Relaxed surfaces of SiC (R3m)

Miller indices refer to the conventional cell with roughly a = 3.1 Å, c = 60.5 Å. A slab's termination, or an adsorbate's site, needn't be the most stable one. Unless it was free, the lattice is the bulk crystal's, which may come from another functional.

A (11-20) slab (56 C and 56 Si atoms), relaxed in r2SCAN+rVV10:
112
Lattice="5.3263 0 0 1.7754 20.1119 0 0 0 22.9454" pbc="T T F"
C 5.327 1.811 6.836
C 5.311 14.375 6.834
C 1.732 4.313 6.921
C 5.311 6.87 6.854
C 3.535 9.374 6.862
C 1.763 11.878 6.859
C 3.576 16.875 6.921
C 5.321 19.43 6.852
Si 5.129 0.076 7.086
Si 1.578 2.575 7.098
Si 5.489 5.123 7.075
Si 3.731 7.632 7.1
Si 1.955 10.137 7.095
Si 5.506 12.638 7.079
Si 3.732 15.138 7.098
Si 5.145 17.686 7.075
Si 4.44 2.476 8.325
Si 0.894 7.506 8.338
Si 4.442 10.02 8.339
Si 2.663 12.531 8.335
Si 6.197 15.041 8.323
Si 4.42 20.074 8.334
C 2.676 1.838 8.383
C 4.425 4.357 8.377
Si 2.669 4.982 8.36
C 2.65 6.858 8.378
C 0.873 9.376 8.379
C 4.423 11.891 8.376
C 2.634 14.405 8.385
C 6.212 16.923 8.376
Si 2.642 17.549 8.359
C 2.662 19.426 8.374
C 5.314 1.859 9.924
Si 1.77 2.484 9.945
C 1.788 4.375 9.938
Si 5.34 5.003 9.945
C 5.342 6.888 9.927
Si 3.565 7.516 9.945
C 3.564 9.401 9.928
Si 1.787 10.029 9.945
C 1.785 11.915 9.927
Si 5.332 12.541 9.942
C 5.322 14.428 9.924
Si 3.541 15.053 9.944
C 3.523 16.944 9.938
Si 5.299 17.572 9.944
C 5.299 19.459 9.925
Si 7.078 20.084 9.942
C 2.664 1.847 11.473
Si 4.441 2.478 11.473
C 4.44 4.371 11.473
Si 2.665 4.994 11.473
C 2.666 6.88 11.473
Si 0.889 7.508 11.473
C 0.888 9.393 11.473
Si 4.437 10.021 11.473
C 4.435 11.907 11.473
Si 2.656 12.532 11.473
C 2.647 14.416 11.473
Si 6.196 15.048 11.473
C 6.199 16.941 11.473
Si 2.648 17.564 11.473
C 2.65 19.451 11.473
Si 4.429 20.075 11.473
C 5.314 1.859 13.022
Si 1.77 2.484 13.001
C 1.788 4.375 13.008
Si 5.34 5.003 13
C 5.342 6.888 13.018
Si 3.565 7.516 13
C 3.564 9.401 13.017
Si 1.787 10.029 13
C 1.785 11.915 13.019
Si 5.332 12.541 13.003
C 5.322 14.428 13.021
Si 3.541 15.053 13.001
C 3.523 16.944 13.008
Si 5.299 17.572 13.002
C 5.299 19.459 13.021
Si 7.078 20.084 13.004
C 2.676 1.838 14.562
Si 4.44 2.476 14.621
C 4.425 4.357 14.569
Si 2.669 4.982 14.585
C 2.65 6.858 14.567
Si 0.894 7.506 14.607
C 0.873 9.376 14.566
Si 4.442 10.02 14.607
C 4.423 11.891 14.569
Si 2.663 12.531 14.61
C 2.634 14.405 14.561
Si 6.197 15.041 14.622
C 6.212 16.923 14.57
Si 2.642 17.549 14.586
C 2.662 19.426 14.572
Si 4.42 20.074 14.611
Si 1.578 2.575 15.847
Si 3.731 7.632 15.845
Si 3.732 15.138 15.848
Si 5.129 0.076 15.86
Si 5.489 5.123 15.87
Si 1.955 10.137 15.851
Si 5.506 12.638 15.866
Si 5.145 17.686 15.87
C 1.732 4.313 16.024
C 3.576 16.875 16.024
C 5.327 1.811 16.11
C 5.311 6.87 16.091
C 3.535 9.374 16.083
C 1.763 11.878 16.086
C 5.311 14.375 16.112
C 5.321 19.43 16.093

A (11-20) slab (88 C and 88 Si atoms), relaxed in r2SCAN+rVV10 with the first 80 atoms held:
176
Lattice="5.3263 0 0 1.7754 20.1119 0 0 0 29.0957" pbc="T T F"
C 2.663 1.859 11.473
Si 4.439 2.49 11.473
C 4.439 4.382 11.473
Si 2.663 5.006 11.473
C 2.663 6.892 11.473
Si 0.888 7.518 11.473
C 0.888 9.404 11.473
Si 4.439 10.031 11.473
C 4.439 11.916 11.473
Si 2.663 12.542 11.473
C 2.663 14.427 11.473
Si 6.214 15.059 11.473
C 6.214 16.95 11.473
Si 2.663 17.574 11.473
C 2.663 19.46 11.473
Si 4.439 20.086 11.473
C 5.326 1.859 13.01
Si 1.775 2.49 13.01
C 1.775 4.382 13.01
Si 5.326 5.006 13.01
C 5.326 6.892 13.01
Si 3.551 7.518 13.01
C 3.551 9.404 13.01
Si 1.775 10.031 13.01
C 1.775 11.916 13.01
Si 5.326 12.542 13.01
C 5.326 14.427 13.01
Si 3.551 15.059 13.01
C 3.551 16.95 13.01
Si 5.326 17.574 13.01
C 5.326 19.46 13.01
Si 1.775 20.086 13.01
C 2.663 1.859 14.548
Si 4.439 2.49 14.548
C 4.439 4.382 14.548
Si 2.663 5.006 14.548
C 2.663 6.892 14.548
Si 0.888 7.518 14.548
C 0.888 9.404 14.548
Si 4.439 10.031 14.548
C 4.439 11.916 14.548
Si 2.663 12.542 14.548
C 2.663 14.427 14.548
Si 6.214 15.059 14.548
C 6.214 16.95 14.548
Si 2.663 17.574 14.548
C 2.663 19.46 14.548
Si 4.439 20.086 14.548
C 5.326 1.859 16.085
Si 1.775 2.49 16.085
C 1.775 4.382 16.085
Si 5.326 5.006 16.085
C 5.326 6.892 16.085
Si 3.551 7.518 16.085
C 3.551 9.404 16.085
Si 1.775 10.031 16.085
C 1.775 11.916 16.085
Si 5.326 12.542 16.085
C 5.326 14.427 16.085
Si 3.551 15.059 16.085
C 3.551 16.95 16.085
Si 5.326 17.574 16.085
C 5.326 19.46 16.085
Si 1.775 20.086 16.085
C 2.663 1.859 17.623
Si 4.439 2.49 17.623
C 4.439 4.382 17.623
Si 2.663 5.006 17.623
C 2.663 6.892 17.623
Si 0.888 7.518 17.623
C 0.888 9.404 17.623
Si 4.439 10.031 17.623
C 4.439 11.916 17.623
Si 2.663 12.542 17.623
C 2.663 14.427 17.623
Si 6.214 15.059 17.623
C 6.214 16.95 17.623
Si 2.663 17.574 17.623
C 2.663 19.46 17.623
Si 4.439 20.086 17.623
C 5.331 1.819 6.84
C 5.32 14.383 6.839
C 1.734 4.321 6.926
C 5.311 6.877 6.858
C 3.536 9.38 6.867
C 1.768 11.885 6.865
C 3.587 16.883 6.925
C 5.329 19.437 6.857
Si 5.137 0.084 7.089
Si 1.582 2.583 7.102
Si 5.49 5.131 7.079
Si 3.731 7.639 7.103
Si 1.957 10.144 7.098
Si 5.511 12.645 7.083
Si 3.742 15.146 7.101
Si 5.156 17.693 7.079
Si 4.443 2.484 8.328
Si 0.895 7.513 8.341
Si 4.445 10.028 8.342
Si 2.669 12.539 8.339
Si 6.208 15.05 8.326
Si 4.428 20.082 8.338
C 2.68 1.846 8.386
C 4.426 4.365 8.378
Si 2.67 4.991 8.364
C 2.65 6.865 8.38
C 0.874 9.384 8.381
C 4.428 11.899 8.378
C 2.644 14.413 8.387
C 6.224 16.931 8.377
Si 2.653 17.558 8.363
C 2.671 19.434 8.376
C 5.317 1.868 9.928
Si 1.772 2.493 9.946
C 1.787 4.384 9.942
Si 5.338 5.011 9.947
C 5.34 6.896 9.93
Si 3.563 7.524 9.947
C 3.564 9.41 9.932
Si 1.787 10.037 9.947
C 1.789 11.923 9.931
Si 5.337 12.549 9.944
C 5.334 14.436 9.928
Si 3.554 15.062 9.945
C 3.538 16.952 9.941
Si 5.313 17.58 9.946
C 5.311 19.467 9.929
Si 7.089 20.092 9.944
Si 1.772 2.493 19.149
Si 5.338 5.011 19.149
Si 3.563 7.524 19.148
Si 1.787 10.037 19.149
Si 5.313 17.58 19.15
C 5.317 1.868 19.168
C 1.787 4.384 19.154
C 5.34 6.896 19.166
C 3.564 9.41 19.164
C 1.789 11.923 19.165
Si 5.337 12.549 19.151
C 5.334 14.436 19.168
Si 3.554 15.062 19.15
C 3.538 16.952 19.154
C 5.311 19.467 19.167
Si 7.089 20.092 19.152
C 2.68 1.846 20.71
C 4.426 4.365 20.717
Si 2.67 4.991 20.732
C 2.65 6.865 20.716
C 0.874 9.384 20.715
C 4.428 11.899 20.718
C 2.644 14.413 20.708
C 6.224 16.931 20.718
Si 2.653 17.558 20.733
C 2.671 19.434 20.72
Si 4.443 2.484 20.768
Si 0.895 7.513 20.755
Si 4.445 10.028 20.754
Si 2.669 12.539 20.757
Si 6.208 15.05 20.769
Si 4.428 20.082 20.758
Si 5.137 0.084 22.006
Si 1.582 2.583 21.994
Si 5.49 5.131 22.017
Si 3.731 7.639 21.993
Si 1.957 10.144 21.998
Si 5.511 12.645 22.013
Si 3.742 15.146 21.995
Si 5.156 17.693 22.017
C 1.734 4.321 22.17
C 5.311 6.877 22.238
C 3.536 9.38 22.229
C 1.768 11.885 22.231
C 3.587 16.883 22.171
C 5.329 19.437 22.239
C 5.331 1.819 22.255
C 5.32 14.383 22.257
